Relaxed surfaces of CoO2H (R3m)

Miller indices refer to the conventional cell with roughly a = 2.8 Å, c = 12.9 Å. A slab's termination, or an adsorbate's site, needn't be the most stable one. Unless it was free, the lattice is the bulk crystal's, which may come from another functional.

A (0001) slab (8 Co, 8 H and 16 O atoms), relaxed in r2SCAN+rVV10 with the first 18 atoms held:
32
Lattice="2.8389 0 0 0 4.917 0 0 0 31.4377" pbc="T T F"
H 0 1.639 11.364
H 1.419 4.098 11.364
O 0 1.639 12.735
O 1.419 4.098 12.735
Co 0 0 13.676
Co 1.419 2.459 13.676
O 1.419 0.82 14.645
O 0 3.278 14.645
H 1.419 0.82 15.719
H 0 3.278 15.719
O 1.419 0.82 17.089
O 0 3.278 17.089
Co 0 1.639 18.03
Co 1.419 4.098 18.03
O 0 0 18.999
O 1.419 2.459 18.999
H 0 0 20.073
H 1.419 2.459 20.073
H 0 0.026 7.376
O 0 4.909 8.34
O 1.419 2.44 8.367
Co 1.419 0.848 9.325
Co 0 3.236 9.307
O 0 1.637 10.282
O 1.419 4.097 10.278
O 0 0.002 21.421
O 1.419 2.46 21.415
Co 1.419 0.858 22.376
Co 0 3.248 22.353
O 0 1.655 23.312
O 1.419 4.089 23.34
H 1.419 4.024 24.301

A (11-20) slab (8 Co, 8 H and 16 O atoms), relaxed in r2SCAN+rVV10:
32
Lattice="4.6527 0 0 -1.7321 4.6018 0 0 0 23.956" pbc="T T F"
O 0.259 1.773 6.98
H 1.197 2.152 7.034
O 2.572 2.811 7.072
Co 2.876 4.541 7.128
H 2.466 0.064 8.411
Co 3.769 2.329 8.383
O -0.556 4.164 8.414
O 3.448 0.461 8.457
O 0.343 1.877 9.829
H 1.331 2.25 9.848
O 2.637 2.751 9.868
Co -1.708 4.601 9.863
O 3.513 0.451 11.279
Co -0.834 2.313 11.26
O -0.504 4.193 11.256
H 0.506 4.575 11.258
Co 0.032 0.012 12.696
O 0.362 1.892 12.7
H 1.372 2.274 12.698
O 2.647 2.752 12.677
O 3.503 0.45 14.088
Co -0.842 2.3 14.093
O -0.523 4.178 14.127
H 0.465 4.551 14.108
O 0.31 1.863 15.542
H 1.6 2.365 15.545
O 2.582 2.762 15.499
Co 4.635 0.028 15.573
Co 3.742 2.24 16.828
O 3.438 0.511 16.884
H 0.331 4.453 16.922
O -0.607 4.074 16.976

A (0001) slab (4 Co, 4 H and 8 O atoms), relaxed in r2SCAN+rVV10 with the first 8 atoms held:
16
Lattice="2.8389 0 0 -1.4194 2.4585 0 0 0 30.0677" pbc="T T F"
O 0 1.639 11.364
Co 0 0 12.306
O 1.419 0.82 13.275
H 1.419 0.82 14.349
O 1.419 0.82 15.719
Co 0 1.639 16.66
O 0 0 17.629
H 0 0 18.703
O 0 0 7.013
Co 1.419 0.82 7.884
O 0 1.639 8.883
H 0 1.639 9.929
O 0 0 20.119
Co 1.419 0.82 21.054
O 0 1.639 22.089
H 0 1.639 23.059

A (01-12) slab (7 Co, 7 H and 14 O atoms), relaxed in r2SCAN+rVV10 with the first 12 atoms held:
28
Lattice="2.8389 0 0 0 4.6527 0 0 0 28.6865" pbc="T T F"
O 0 3.256 11.612
Co 1.419 2.06 12.037
H 0 4.261 11.99
O 0 0.89 12.473
O 1.419 2.39 13.913
Co 0 1.194 14.338
H 1.419 3.395 14.291
O 1.419 0.024 14.774
O 0 1.524 16.214
Co 1.419 0.328 16.639
H 0 2.529 16.592
O 0 3.811 17.075
O 0 0.202 6.924
H 0 1.15 7.254
Co 1.419 3.791 7.467
O 0 2.606 7.856
O 1.419 4.102 9.266
Co 0 2.953 9.695
H 1.419 0.806 9.767
O 1.419 1.764 10.159
O 1.419 0.65 18.512
H 1.419 1.618 18.901
Co 0 4.111 18.969
O 1.419 2.958 19.392
O 0 4.443 20.817
Co 1.419 3.255 21.195
H 0 1.24 21.411
O 0 2.191 21.735

A (01-18) slab (8 Co, 8 H and 16 O atoms), relaxed in r2SCAN+rVV10 with the first 14 atoms held:
32
Lattice="2.8389 0 0 0 7.8704 0 0 0 24.2262" pbc="T T F"
H 1.419 5.269 9.949
Co 1.419 1.408 10.061
O 0 2.627 10.415
O 1.419 6.027 11.091
H 0 3.221 11.31
Co 0 7.231 11.421
O 1.419 0.579 11.775
O 0 3.979 12.451
H 1.419 1.173 12.67
Co 1.419 5.183 12.782
O 0 6.402 13.135
O 1.419 1.931 13.811
H 0 6.996 14.03
Co 0 3.135 14.142
O 0 4.315 7.006
Co 1.419 5.504 7.348
H 1.419 1.785 7.491
O 0 6.718 7.513
O 1.419 2.273 8.325
H 0 7.256 8.363
Co 0 3.507 8.68
O 1.419 4.687 9.029
O 0 0.218 9.722
O 1.419 4.344 14.469
O 0 7.751 15.181
Co 1.419 1.056 15.524
H 1.419 5.189 15.796
O 0 2.296 15.884
O 1.419 5.739 16.641
H 0 2.796 16.711
Co 0 6.947 16.825
O 1.419 0.239 17.206
